Relaxed point defects in NaCs11Mg2Ge16 (P21)

Each is one defect in a periodic cell, named by the atoms that it adds and removes. Nearby atoms may have rearranged, and its site needn't be the most stable one. Unless it was free, the lattice is the bulk crystal's, which may come from another functional.

Na in place of one Ge atom (Cs22Ge31Mg4Na3, charge -3), relaxed in r2SCAN:
60
Lattice="0.0357 0 13.4026 13.4696 0 0.0006 0 13.8703 0" pbc="T T T"
Cs 9.108 6.12 0.044
Na 13.145 2.895 0.612
Ge 12.42 7.548 0.71
Ge 7.719 0.601 0.894
Ge 10.889 9.524 0.9
Ge 9.35 2.512 0.992
Cs 7.307 10.232 1.126
Ge 12.941 9.603 2.325
Ge 7.27 2.688 2.435
Cs 3.208 9.592 2.524
Cs 3.399 2.484 2.669
Ge 10.878 7.962 2.849
Ge 9.263 1.058 3.014
Mg 13.453 7.014 3.225
Mg 6.73 0.053 3.389
Ge 2.583 6.076 3.703
Ge 4.224 12.896 3.808
Cs 10.298 4.478 3.96
Cs 10.202 11.545 3.996
Ge 0.526 4.457 4.095
Ge 6.307 11.337 4.403
Ge 2.476 4.522 5.681
Cs 0.638 10.524 5.708
Cs 6.027 3.463 5.765
Ge 0.968 6.522 5.768
Ge 4.25 11.417 5.841
Ge 5.769 13.409 5.945
Cs 4.439 7.699 6.558
Cs 11.121 7.709 6.692
Cs 2.385 0.784 6.828
Cs 9.12 0.709 6.852
Ge 9.274 4.412 7.539
Ge 7.771 6.423 7.489
Ge 10.981 11.323 7.571
Cs 12.874 3.46 7.651
Ge 12.509 13.344 7.7
Cs 7.422 10.461 7.793
Ge 7.281 4.347 9.07
Ge 12.924 11.249 9.233
Cs 3.252 4.533 9.443
Cs 3.147 11.412 9.501
Ge 9.364 5.901 9.553
Ge 10.863 12.783 9.642
Mg 6.817 6.909 10.041
Ge 4.316 7.974 10.379
Mg 0.046 13.792 10.411
Ge 2.565 1.098 10.573
Cs 10.289 9.254 10.731
Cs 10.245 2.433 10.766
Ge 0.453 2.613 11.016
Ge 6.369 9.473 11.095
Cs 6.018 3.443 12.401
Ge 4.224 9.373 12.443
Ge 5.735 7.35 12.546
Ge 2.517 2.59 12.585
Na 0.478 10.559 12.848
Cs 4.698 13.111 12.912
Cs 2.184 6.169 13.174
Na 1.247 0.051 13.325
Cs 10.913 13.054 13.392

Na in place of one Ge atom (Cs22Ge31Mg4Na3, charge +2, atomic moments summing to 0.3 μB), relaxed in r2SCAN:
60
Lattice="0.0357 0 13.4026 13.4696 0 0.0006 0 13.8703 0" pbc="T T T"
Cs 9.035 6.271 0.166
Cs 11.316 13.158 0.254
Ge 12.417 7.453 0.697
Ge 11.103 9.596 0.806
Ge 7.957 0.634 0.922
Na 13.002 3.037 0.868
Cs 7.509 10.54 0.967
Ge 9.531 2.587 1.077
Ge 13.261 9.559 2.136
Ge 7.392 2.733 2.426
Cs 3.313 2.296 2.593
Cs 3.581 9.284 2.563
Ge 11.105 8.207 2.87
Ge 9.404 1.162 3.133
Mg 0.075 6.966 3.172
Mg 6.865 0.074 3.377
Ge 2.543 5.856 3.722
Ge 4.365 12.79 3.667
Cs 10.297 4.78 3.773
Ge 0.429 4.274 3.978
Cs 10.397 11.559 4.03
Ge 6.485 11.351 4.354
Cs 5.8 3.423 5.589
Ge 2.33 4.26 5.633
Ge 0.819 6.255 5.726
Cs 0.755 10.366 5.679
Ge 4.363 11.317 5.701
Ge 5.749 13.402 5.859
Cs 2.363 0.599 6.478
Cs 4.304 7.598 6.529
Cs 9.109 0.315 6.817
Cs 11.244 7.799 6.834
Na 9.25 4.052 7.346
Cs 13.014 3.161 7.667
Ge 7.744 6.564 7.673
Cs 7.433 10.475 7.738
Ge 12.627 13.241 7.724
Ge 11.11 11.252 7.777
Ge 6.94 4.515 8.95
Cs 3.044 4.637 9.338
Cs 3.324 11.615 9.348
Ge 13.041 11.205 9.39
Ge 9.134 5.891 9.613
Ge 10.944 12.805 9.739
Mg 6.589 6.97 10.223
Mg 13.455 13.832 10.282
Ge 4.11 7.986 10.422
Ge 2.392 1.227 10.51
Cs 10.115 9.31 10.778
Cs 9.961 2.282 10.978
Ge 6.208 9.566 11.071
Ge 0.248 2.607 11.256
Ge 4.043 9.544 12.342
Ge 2.422 2.659 12.547
Cs 6.044 3.495 12.497
Na 0.396 10.075 12.495
Ge 5.576 7.532 12.648
Ge 1.095 0.528 12.728
Cs 4.486 13.195 13.246
Cs 2.188 6.189 13.274

Na in place of one Ge atom (Cs22Ge31Mg4Na3, charge -2, atomic moments summing to 0.2 μB), relaxed in r2SCAN:
60
Lattice="0.0357 0 13.4026 13.4696 0 0.0006 0 13.8703 0" pbc="T T T"
Cs 9.157 6.131 0.015
Cs 11.014 13.135 0.001
Na 13.148 3.032 0.688
Ge 12.484 7.599 0.666
Ge 10.963 9.595 0.835
Ge 7.813 0.603 0.877
Ge 9.415 2.54 1.001
Cs 7.352 10.163 1.128
Ge 13.008 9.653 2.295
Ge 7.318 2.681 2.418
Cs 3.264 9.542 2.569
Cs 3.438 2.499 2.696
Ge 10.947 8.043 2.792
Ge 9.322 1.075 3.022
Mg 0.014 7.022 3.187
Mg 6.779 0.058 3.37
Ge 2.587 6.049 3.711
Ge 4.244 12.903 3.769
Cs 10.266 4.546 3.966
Cs 10.199 11.536 4.029
Ge 0.505 4.449 4.075
Ge 6.314 11.349 4.375
Cs 6.025 3.521 5.714
Ge 2.433 4.506 5.692
Ge 0.936 6.515 5.741
Cs 0.655 10.466 5.746
Ge 4.254 11.431 5.81
Ge 5.763 13.435 5.905
Cs 4.391 7.69 6.601
Cs 11.104 7.695 6.697
Cs 9.121 0.728 6.844
Cs 2.388 0.792 6.811
Ge 9.236 4.431 7.549
Ge 7.753 6.457 7.501
Ge 10.992 11.286 7.633
Cs 12.846 3.508 7.688
Ge 12.528 13.297 7.678
Cs 7.39 10.496 7.777
Ge 7.225 4.363 9.051
Ge 12.931 11.238 9.286
Cs 3.23 4.437 9.481
Cs 3.187 11.424 9.482
Ge 9.313 5.899 9.579
Ge 10.862 12.805 9.646
Mg 6.76 6.913 10.038
Mg 13.471 13.847 10.282
Ge 4.25 7.938 10.41
Ge 2.52 1.006 10.657
Cs 10.166 9.281 10.715
Cs 10.186 2.436 10.769
Ge 0.396 2.567 11.096
Ge 6.285 9.49 11.073
Cs 6.031 3.434 12.415
Ge 4.177 9.363 12.46
Ge 2.478 2.535 12.65
Ge 5.722 7.367 12.559
Na 0.425 10.281 12.692
Cs 4.735 13.081 13.051
Cs 2.239 6.134 13.213
Na 1.199 0.029 13.26

Mg in place of one Cs atom (Cs21Ge32Mg5Na2, charge +1), relaxed in r2SCAN:
60
Lattice="0.0357 0 13.4026 13.4696 0 0.0006 0 13.8703 0" pbc="T T T"
Cs 11.243 13.394 0.117
Cs 9.133 6.278 0.201
Ge 12.855 7.152 0.312
Ge 11.844 9.487 0.391
Na 0.101 4.062 0.635
Ge 7.771 0.64 0.842
Cs 7.508 10.692 0.851
Ge 9.282 2.639 1.014
Ge 0.529 9.262 1.696
Ge 7.24 2.626 2.506
Ge 11.783 8.149 2.518
Cs 3.336 2.214 2.699
Cs 4.19 8.87 2.914
Ge 9.324 1.061 2.963
Mg 0.522 6.712 3.002
Mg 6.812 0.028 3.4
Ge 4.387 12.6 3.711
Cs 10.416 11.53 3.931
Cs 10.342 4.496 3.987
Ge 2.793 5.662 3.962
Ge 0.544 4.179 4.084
Ge 6.599 11.314 4.437
Cs 0.797 10.206 5.464
Ge 0.862 6.243 5.714
Cs 5.941 3.576 5.776
Ge 4.461 11.189 5.776
Ge 2.287 4.181 5.9
Ge 5.738 13.344 5.898
Cs 2.315 0.557 6.48
Cs 9.052 0.712 6.771
Cs 11.087 7.471 6.835
Cs 4.125 7.58 6.939
Ge 12.474 13.197 7.422
Ge 11.08 11.114 7.522
Cs 12.653 3.226 7.727
Ge 8.934 4.498 7.846
Ge 7.562 6.602 7.803
Cs 7.434 10.458 7.923
Ge 13.091 11.177 9.036
Ge 6.825 4.451 9.225
Cs 3.376 11.688 9.325
Ge 10.896 12.652 9.495
Cs 2.726 4.7 9.678
Ge 8.962 5.885 9.939
Mg 13.362 13.757 9.994
Ge 2.276 1.232 10.345
Mg 6.389 6.916 10.305
Cs 10.421 9.129 10.595
Ge 3.621 8.084 10.699
Cs 9.698 2.246 10.806
Ge 5.79 9.415 11.184
Ge 0.039 2.281 11.366
Na 0.701 10.93 12.175
Ge 1.115 0.126 12.444
Ge 2.269 2.339 12.592
Cs 5.768 3.646 12.716
Ge 3.871 9.8 12.664
Ge 5.082 7.495 12.86
Mg 2.095 7.815 13.136
Cs 4.455 13.288 13.367

Mg in place of one Na atom (Cs22Ge32Mg5Na, charge +1), relaxed in r2SCAN:
60
Lattice="0.0357 0 13.4026 13.4696 0 0.0006 0 13.8703 0" pbc="T T T"
Cs 9.081 6.265 0.188
Cs 11.27 13.266 0.313
Ge 12.404 7.646 0.56
Ge 7.881 0.666 0.871
Ge 11.05 9.736 0.866
Cs 7.44 10.502 0.886
Mg 0.255 2.991 0.99
Ge 9.489 2.6 1.077
Ge 13.205 9.641 2.18
Ge 7.42 2.679 2.518
Cs 3.517 9.308 2.475
Cs 3.802 2.355 2.597
Ge 11.075 8.181 2.81
Mg 0.011 6.935 2.951
Ge 9.408 1.062 3.051
Mg 6.911 13.865 3.37
Ge 0.557 4.077 3.499
Ge 2.481 5.87 3.589
Ge 4.392 12.734 3.602
Cs 10.282 4.593 4.04
Cs 10.317 11.523 4.143
Ge 6.447 11.259 4.33
Ge 2.273 4.105 5.364
Ge 0.485 5.873 5.387
Ge 4.307 11.274 5.651
Cs 6.044 3.386 5.791
Cs 0.68 10.167 5.78
Ge 5.733 13.339 5.83
Cs 2.15 0.497 6.034
Cs 4.369 7.557 6.413
Cs 10.998 7.62 6.804
Cs 9.156 0.651 6.871
Ge 7.661 6.386 7.545
Ge 9.155 4.371 7.706
Cs 7.477 10.411 7.694
Cs 12.761 3.275 7.863
Ge 11.198 11.27 7.891
Ge 12.702 13.278 7.859
Ge 7.081 4.36 9.138
Cs 3.29 4.578 9.258
Cs 3.354 11.691 9.292
Ge 13.086 11.26 9.556
Ge 9.153 5.891 9.71
Ge 10.942 12.847 9.819
Mg 6.643 7.006 10.039
Ge 4.127 8.061 10.274
Mg 13.39 0.003 10.464
Ge 2.232 1.363 10.776
Cs 10.072 9.309 10.822
Cs 9.841 2.358 10.906
Ge 6.126 9.652 10.948
Ge 0.146 2.732 11.59
Ge 3.981 9.559 12.278
Ge 5.556 7.604 12.511
Na 0.457 10.122 12.492
Cs 6.139 3.727 12.639
Ge 2.507 2.822 12.707
Ge 1.137 0.636 13.03
Cs 2.17 6.39 13.076
Cs 4.559 13.155 13.209

Mg in place of one Ge atom (Cs22Ge31Mg5Na2, charge +2), relaxed in r2SCAN:
60
Lattice="0.0357 0 13.4026 13.4696 0 0.0006 0 13.8703 0" pbc="T T T"
Cs 8.979 6.307 0.155
Cs 11.129 13.177 0.217
Ge 12.491 7.206 0.512
Ge 11.298 9.448 0.558
Ge 7.809 0.657 0.785
Cs 7.51 10.495 0.797
Ge 9.379 2.627 0.992
Na 12.446 3.591 1.083
Ge 13.391 9.293 1.971
Ge 7.317 2.653 2.448
Cs 3.297 2.265 2.561
Ge 11.162 8.044 2.631
Cs 3.8 9.048 2.574
Ge 9.347 1.041 2.931
Mg 0.08 6.725 3.056
Mg 6.811 0.036 3.323
Ge 4.304 12.718 3.642
Ge 2.551 5.722 3.804
Cs 10.31 11.427 3.813
Ge 0.398 4.138 3.967
Cs 10.161 4.538 4.129
Ge 6.477 11.338 4.265
Cs 0.935 9.94 5.427
Cs 5.933 3.53 5.669
Ge 2.184 4.11 5.721
Ge 0.725 6.151 5.674
Ge 4.394 11.229 5.656
Ge 5.702 13.375 5.824
Cs 1.904 0.41 6.263
Cs 10.915 7.833 6.381
Cs 4.298 7.512 6.612
Cs 9.197 0.832 6.673
Ge 11.702 11.695 7.429
Ge 7.744 6.508 7.546
Cs 7.539 10.471 7.629
Ge 9.226 4.471 7.726
Ge 7.082 4.452 9.048
Cs 12.771 5.369 9.045
Ge 13.246 10.903 8.981
Cs 3.371 4.378 9.217
Cs 3.592 11.588 9.203
Mg 12.815 1.261 9.528
Ge 11.248 12.906 9.58
Ge 9.138 5.947 9.758
Mg 6.618 7.013 10.038
Ge 1.94 1.022 10.302
Ge 4.038 7.908 10.417
Cs 10.085 9.455 10.621
Cs 9.36 2.089 10.759
Ge 6.041 9.586 10.927
Mg 0.235 12.728 10.886
Ge 0.29 2.796 11.519
Ge 2.697 2.34 12.23
Na 0.889 9.367 12.449
Ge 3.971 9.496 12.363
Cs 6.115 3.766 12.619
Ge 5.58 7.574 12.567
Ge 0.909 0.66 12.779
Cs 4.394 13.048 13.293
Cs 2.428 5.906 13.375

Mg in place of one Ge atom (Cs22Ge31Mg5Na2, charge +3, atomic moments summing to 0.4 μB), relaxed in r2SCAN:
60
Lattice="0.0357 0 13.4026 13.4696 0 0.0006 0 13.8703 0" pbc="T T T"
Cs 2.435 5.924 0.043
Cs 8.955 6.299 0.203
Cs 11.14 13.174 0.253
Ge 12.499 7.206 0.488
Ge 11.315 9.457 0.497
Ge 7.813 0.654 0.784
Cs 7.502 10.461 0.809
Ge 9.386 2.616 0.994
Na 12.442 3.563 1.148
Ge 13.378 9.305 1.959
Ge 7.33 2.653 2.45
Cs 3.368 2.336 2.551
Ge 11.148 8.059 2.578
Cs 3.782 9.081 2.563
Ge 9.35 1.031 2.937
Mg 0.06 6.738 3.053
Mg 6.803 0.043 3.309
Ge 4.296 12.738 3.608
Ge 2.52 5.767 3.827
Cs 10.242 11.404 3.809
Ge 0.397 4.146 3.944
Cs 10.165 4.512 4.157
Ge 6.449 11.347 4.242
Cs 0.905 9.934 5.395
Ge 4.358 11.246 5.623
Cs 5.941 3.545 5.673
Ge 2.158 4.12 5.718
Ge 0.667 6.141 5.688
Ge 5.682 13.38 5.801
Cs 1.928 0.421 6.148
Cs 10.842 7.788 6.305
Cs 4.304 7.514 6.588
Cs 9.098 0.826 6.664
Ge 11.486 11.513 7.501
Ge 7.765 6.456 7.57
Cs 7.472 10.41 7.56
Ge 9.277 4.439 7.764
Ge 13.239 10.994 9.012
Ge 7.109 4.397 9.06
Cs 3.417 4.36 9.174
Cs 12.828 5.598 9.208
Cs 3.672 11.591 9.181
Ge 11.426 12.961 9.444
Mg 12.934 1.313 9.496
Ge 9.135 5.906 9.801
Mg 6.601 6.969 10.033
Ge 2.007 0.974 10.35
Ge 4.023 7.905 10.41
Cs 9.929 9.375 10.642
Cs 9.443 2.154 10.802
Ge 6.052 9.565 10.898
Mg 0.335 12.745 10.955
Ge 0.234 2.765 11.546
Ge 2.653 2.407 12.213
Ge 3.995 9.516 12.349
Na 0.903 9.301 12.492
Cs 6.126 3.768 12.614
Ge 5.58 7.575 12.554
Ge 0.928 0.665 12.829
Cs 4.441 13.068 13.281

Mg in place of one Ge atom (Cs22Ge31Mg5Na2, charge +1, atomic moments summing to 0.2 μB), relaxed in r2SCAN:
60
Lattice="0.0357 0 13.4026 13.4696 0 0.0006 0 13.8703 0" pbc="T T T"
Cs 9.039 6.254 0.047
Cs 11.137 13.083 0.226
Ge 12.485 7.277 0.503
Ge 11.193 9.445 0.609
Ge 7.812 0.609 0.803
Cs 7.47 10.458 0.817
Ge 9.399 2.566 1.005
Na 12.59 3.251 1.071
Ge 13.271 9.346 2.036
Ge 7.348 2.614 2.475
Cs 3.401 2.332 2.626
Ge 11.09 7.986 2.64
Cs 3.696 9.089 2.572
Ge 9.357 0.983 2.949
Mg 0.032 6.724 3.025
Mg 6.807 -0.001 3.335
Ge 4.268 12.743 3.647
Ge 2.523 5.755 3.78
Cs 10.258 11.378 3.869
Ge 0.411 4.131 3.955
Cs 10.18 4.506 4.088
Ge 6.402 11.306 4.259
Cs 0.842 9.945 5.458
Ge 0.685 6.167 5.632
Cs 5.959 3.434 5.741
Ge 2.19 4.158 5.722
Ge 4.32 11.245 5.656
Ge 5.683 13.355 5.829
Cs 1.808 0.398 6.258
Cs 10.814 7.801 6.367
Cs 4.226 7.521 6.612
Cs 9.328 0.774 6.702
Ge 7.643 6.437 7.498
Ge 11.315 11.462 7.508
Cs 7.478 10.403 7.615
Ge 9.2 4.456 7.674
Ge 13.408 11.501 8.59
Cs 12.763 5.253 8.865
Ge 7.136 4.422 9.11
Cs 3.621 11.606 9.242
Cs 3.408 4.343 9.259
Mg 12.985 1.258 9.501
Ge 9.175 6.022 9.639
Ge 11.406 13.009 9.559
Mg 6.635 6.995 10.03
Ge 4.071 7.908 10.41
Ge 2.045 1.028 10.462
Cs 10.226 9.546 10.575
Cs 9.587 2.204 10.783
Ge 6.091 9.555 10.953
Mg 0.323 12.642 10.984
Ge 0.412 2.96 11.423
Ge 2.687 2.409 12.403
Ge 4.008 9.455 12.373
Na 0.872 9.565 12.548
Cs 6.136 3.683 12.623
Ge 5.613 7.521 12.56
Ge 0.778 0.823 12.814
Cs 2.382 5.975 13.323
Cs 4.27 13.043 13.313

Ge in place of one Cs atom (Cs21Ge33Mg4Na2, charge +1), relaxed in r2SCAN:
60
Lattice="0.0357 0 13.4026 13.4696 0 0.0006 0 13.8703 0" pbc="T T T"
Cs 4.397 13.177 0.072
Na 0.872 5.024 0.536
Ge 12.756 7.765 0.601
Cs 11.407 13.567 0.559
Ge 11.128 9.704 0.746
Ge 7.747 0.355 0.952
Ge 9.035 2.497 1.087
Cs 7.596 10.442 1.157
Ge 13.12 9.745 2.31
Ge 6.897 2.406 2.409
Cs 3.274 9.252 2.557
Cs 2.887 2.109 2.701
Ge 11.055 8.133 2.679
Ge 9.068 1.075 3.148
Mg 0.009 7.019 3.176
Ge 2.458 5.766 3.54
Mg 6.635 13.745 3.472
Cs 10.042 4.547 3.908
Ge 4.137 12.644 3.9
Cs 10.305 11.557 4.14
Ge 0.248 4.415 4.183
Ge 6.26 11.149 4.428
Ge 2.324 4.348 5.613
Cs 5.882 3.254 5.728
Ge 1.01 6.479 5.679
Cs 0.692 10.315 5.821
Ge 4.232 11.148 5.911
Ge 5.668 13.201 6.007
Cs 4.565 7.46 6.147
Cs 2.26 0.682 6.59
Cs 11.135 7.575 6.637
Cs 9.038 0.577 6.926
Ge 7.76 6.304 7.464
Ge 9.173 4.264 7.589
Cs 7.454 10.346 7.741
Ge 12.496 13.237 7.728
Cs 12.787 3.386 7.778
Ge 11.071 11.177 7.808
Ge 7.131 4.212 9.054
Ge 13.068 11.208 9.345
Cs 2.982 4.67 9.373
Cs 3.288 11.736 9.443
Ge 9.303 5.715 9.61
Ge 10.91 12.691 9.806
Mg 6.829 6.706 9.943
Ge 4.366 8.052 10.226
Mg 13.393 13.861 10.231
Ge 2.359 1.309 10.415
Cs 10.355 9.113 10.715
Cs 9.9 2.188 10.928
Ge 6.373 9.357 11.169
Ge 0.165 2.495 11.41
Ge 3.205 7.178 12.333
Ge 4.227 9.5 12.408
Cs 5.927 3.372 12.499
Ge 5.72 7.294 12.525
Na 0.111 10.689 12.492
Ge 1.189 0.363 12.605
Ge 2.397 2.565 12.58
Cs 9.581 6.002 13.377

Ge in place of one Cs atom (Cs21Ge33Mg4Na2, charge +3, atomic moments summing to 0.8 μB), loosely relaxed in r2SCAN:
60
Lattice="0.0357 0 13.4026 13.4696 0 0.0006 0 13.8703 0" pbc="T T T"
Cs 11.159 13.164 0.238
Cs 8.962 6.336 0.335
Ge 12.433 7.604 0.663
Ge 7.903 0.778 0.944
Ge 10.969 9.586 0.937
Na 13.071 2.955 1.015
Ge 9.56 2.604 1.165
Ge 13.363 9.582 2.095
Ge 7.32 2.792 2.499
Cs 3.476 2.382 2.632
Cs 3.587 9.369 2.575
Ge 11.263 8.382 3.047
Mg 0.12 6.978 3.151
Ge 9.301 1.336 3.284
Mg 6.824 0.115 3.415
Ge 2.592 5.862 3.584
Ge 4.297 12.845 3.714
Ge 0.496 4.322 3.917
Cs 10.103 11.633 4.037
Cs 10.2 4.858 4.152
Ge 6.376 11.372 4.168
Ge 2.449 4.377 5.589
Ge 0.894 6.291 5.674
Cs 0.664 10.422 5.708
Ge 4.34 11.385 5.747
Cs 6.068 3.423 5.808
Ge 5.82 13.349 5.92
Cs 4.495 7.59 6.267
Cs 2.265 0.72 6.38
Cs 9.16 0.672 7.059
Cs 11.362 7.69 7.128
Ge 7.876 6.426 7.501
Cs 7.588 10.332 7.488
Cs 12.853 3.299 7.708
Ge 9.301 4.402 7.734
Ge 11.112 11.291 7.835
Ge 12.664 13.255 7.813
Ge 7.222 4.324 9.093
Cs 3.219 4.444 9.301
Cs 3.302 11.797 9.273
Ge 13.062 11.195 9.441
Ge 9.295 5.896 9.759
Ge 10.979 12.811 9.825
Mg 6.808 6.84 9.905
Ge 4.169 8.039 10.184
Mg 13.478 13.86 10.348
Ge 2.462 1.166 10.629
Ge 6.169 9.492 10.813
Cs 10.123 2.417 10.946
Cs 10.041 9.406 10.886
Ge 0.361 2.612 11.329
Ge 3.908 9.42 12.222
Ge 5.447 7.281 12.308
Cs 6.091 3.318 12.392
Na 0.241 10.466 12.447
Ge 2.51 2.58 12.668
Ge 1.108 0.489 12.827
Cs 2.023 6.075 13.182
Ge 6.268 9.446 13.292
Cs 4.6 13.073 13.376

Ge in place of one Cs atom (Cs21Ge33Mg4Na2, charge -1), loosely relaxed in r2SCAN:
60
Lattice="0.0357 0 13.4026 13.4696 0 0.0006 0 13.8703 0" pbc="T T T"
Na 1.377 5.284 0.123
Cs 9.214 6.172 0.203
Cs 11.426 13.432 0.245
Ge 12.663 7.457 0.724
Ge 7.709 0.539 0.845
Ge 11.325 9.602 0.817
Ge 9.186 2.548 1.046
Cs 7.749 10.663 0.994
Ge 13.327 9.488 2.355
Ge 7.116 2.536 2.487
Cs 3.024 2.128 2.564
Cs 3.625 8.997 2.589
Ge 11.147 8.072 2.807
Ge 9.203 0.981 3.001
Mg 0.094 6.824 3.247
Mg 6.68 13.828 3.374
Ge 2.522 5.659 3.732
Ge 4.221 12.623 3.692
Cs 10.175 4.464 3.981
Cs 10.42 11.514 4.076
Ge 0.348 4.203 4.197
Ge 6.378 11.231 4.37
Ge 2.336 4.174 5.74
Ge 4.263 11.179 5.737
Cs 5.918 3.39 5.812
Ge 0.919 6.234 5.81
Cs 0.744 10.07 5.937
Ge 5.627 13.281 5.87
Cs 2.186 0.564 6.4
Cs 4.395 7.497 6.399
Cs 8.984 0.635 6.814
Cs 11.026 7.498 6.805
Ge 12.44 13.145 7.542
Cs 12.678 3.249 7.749
Ge 7.597 6.491 7.712
Ge 10.946 11.138 7.72
Ge 9.032 4.422 7.794
Cs 7.304 10.369 7.802
Ge 6.932 4.41 9.193
Ge 12.919 11.191 9.296
Cs 2.778 4.775 9.356
Cs 3.309 11.765 9.357
Ge 10.825 12.784 9.621
Ge 9.035 5.905 9.839
Ge 4.046 8.354 9.999
Mg 13.366 13.815 10.071
Ge 2.292 1.318 10.195
Mg 6.444 6.917 10.286
Cs 10.066 9.33 10.84
Cs 9.797 2.323 10.875
Ge 6.062 9.625 11.134
Ge 0.129 2.402 11.365
Ge 3.991 6.759 12.018
Ge 1.264 0.239 12.396
Ge 2.413 2.46 12.42
Ge 3.842 9.318 12.381
Cs 5.868 3.581 12.66
Na 0.728 9.842 12.732
Ge 5.955 7.908 13.08
Cs 4.51 12.983 13.24

Ge in place of one Cs atom (Cs21Ge33Mg4Na2, charge -3), loosely relaxed in r2SCAN:
60
Lattice="0.0357 0 13.4026 13.4696 0 0.0006 0 13.8703 0" pbc="T T T"
Cs 8.98 6.211 0.026
Cs 11.251 13.205 0.123
Na 1.07 5.174 0.392
Ge 7.665 0.55 0.756
Cs 7.426 10.475 0.757
Ge 9.142 2.568 0.941
Ge 12.36 7.237 0.936
Ge 11.068 9.39 0.889
Ge 13.116 9.4 2.339
Ge 7.077 2.56 2.391
Cs 3.727 8.855 2.49
Cs 3.117 2.257 2.719
Ge 9.169 1.018 2.904
Ge 10.953 8.015 3.01
Mg 6.645 13.841 3.274
Mg 0.055 6.871 3.392
Ge 4.15 12.682 3.702
Cs 10.205 4.45 3.906
Ge 2.552 5.765 3.89
Cs 10.138 11.458 3.94
Ge 6.31 11.253 4.25
Ge 0.4 4.296 4.384
Cs 0.755 10.343 5.665
Cs 5.991 3.476 5.782
Ge 4.298 11.239 5.753
Ge 5.696 13.317 5.8
Ge 2.39 4.311 5.932
Ge 0.974 6.369 5.961
Cs 2.401 0.682 6.702
Cs 9.069 0.682 6.684
Cs 4.403 7.62 6.783
Cs 11.137 7.599 6.805
Ge 7.781 6.478 7.53
Ge 11.073 11.325 7.513
Ge 12.531 13.369 7.495
Ge 9.108 4.332 7.649
Cs 7.531 10.451 7.622
Cs 12.72 3.402 7.868
Ge 13.024 11.299 9.099
Ge 7.079 4.537 9.167
Cs 3.348 11.494 9.454
Ge 10.898 12.828 9.517
Ge 9.289 5.907 9.62
Cs 2.884 4.759 9.652
Mg 6.79 7.221 10.078
Mg 13.435 13.831 10.104
Ge 2.378 1.25 10.455
Ge 4.109 7.928 10.467
Cs 10.288 9.33 10.708
Cs 9.783 2.315 10.793
Ge 6.356 9.754 10.791
Ge 0.141 2.44 11.351
Ge 4.172 9.537 12.434
Ge 1.086 0.287 12.573
Ge 2.288 2.478 12.646
Cs 5.667 3.863 12.581
Ge 3.114 6.973 12.683
Ge 5.624 7.471 12.689
Na 1.041 8.995 12.941
Cs 4.431 13.097 13.165

Ge in place of one Cs atom (Cs21Ge33Mg4Na2, charge +2, atomic moments summing to 0.4 μB), loosely relaxed in r2SCAN:
60
Lattice="0.0357 0 13.4026 13.4696 0 0.0006 0 13.8703 0" pbc="T T T"
Cs 4.578 13.086 0.008
Cs 11.165 13.199 0.271
Cs 8.972 6.371 0.372
Ge 12.404 7.562 0.692
Ge 11.014 9.622 0.922
Ge 7.915 0.746 0.963
Na 13.057 2.966 1.026
Ge 9.532 2.642 1.144
Ge 13.331 9.606 2.099
Ge 7.341 2.806 2.482
Cs 3.553 9.397 2.592
Cs 3.507 2.405 2.651
Ge 11.232 8.322 3.013
Ge 9.323 1.297 3.237
Mg 0.105 6.982 3.154
Mg 6.841 0.101 3.415
Ge 2.596 5.881 3.611
Ge 4.29 12.873 3.742
Ge 0.513 4.314 3.951
Cs 10.084 11.598 3.956
Cs 10.219 4.819 4.118
Ge 6.358 11.36 4.213
Ge 2.458 4.356 5.599
Ge 0.923 6.307 5.679
Cs 0.652 10.414 5.671
Ge 4.32 11.373 5.749
Cs 6.076 3.403 5.791
Ge 5.805 13.363 5.915
Cs 2.267 0.706 6.349
Cs 4.495 7.581 6.262
Cs 9.164 0.658 7.005
Cs 11.354 7.682 7.071
Ge 7.875 6.423 7.502
Cs 7.574 10.347 7.477
Cs 12.864 3.299 7.672
Ge 9.301 4.399 7.734
Ge 11.117 11.287 7.838
Ge 12.666 13.253 7.811
Ge 7.223 4.324 9.097
Cs 3.221 4.445 9.299
Cs 3.297 11.793 9.263
Ge 13.059 11.196 9.449
Ge 9.299 5.897 9.756
Ge 10.979 12.82 9.821
Mg 6.812 6.841 9.909
Ge 4.17 8.042 10.182
Mg 13.482 13.861 10.346
Ge 2.471 1.164 10.634
Ge 6.171 9.492 10.817
Cs 10.042 9.405 10.906
Cs 10.126 2.418 10.953
Ge 0.367 2.616 11.322
Ge 3.904 9.423 12.219
Ge 5.444 7.283 12.309
Cs 6.124 3.315 12.426
Na 0.213 10.458 12.495
Ge 2.508 2.588 12.67
Ge 1.11 0.494 12.823
Cs 2.014 6.094 13.217
Ge 6.258 9.452 13.3
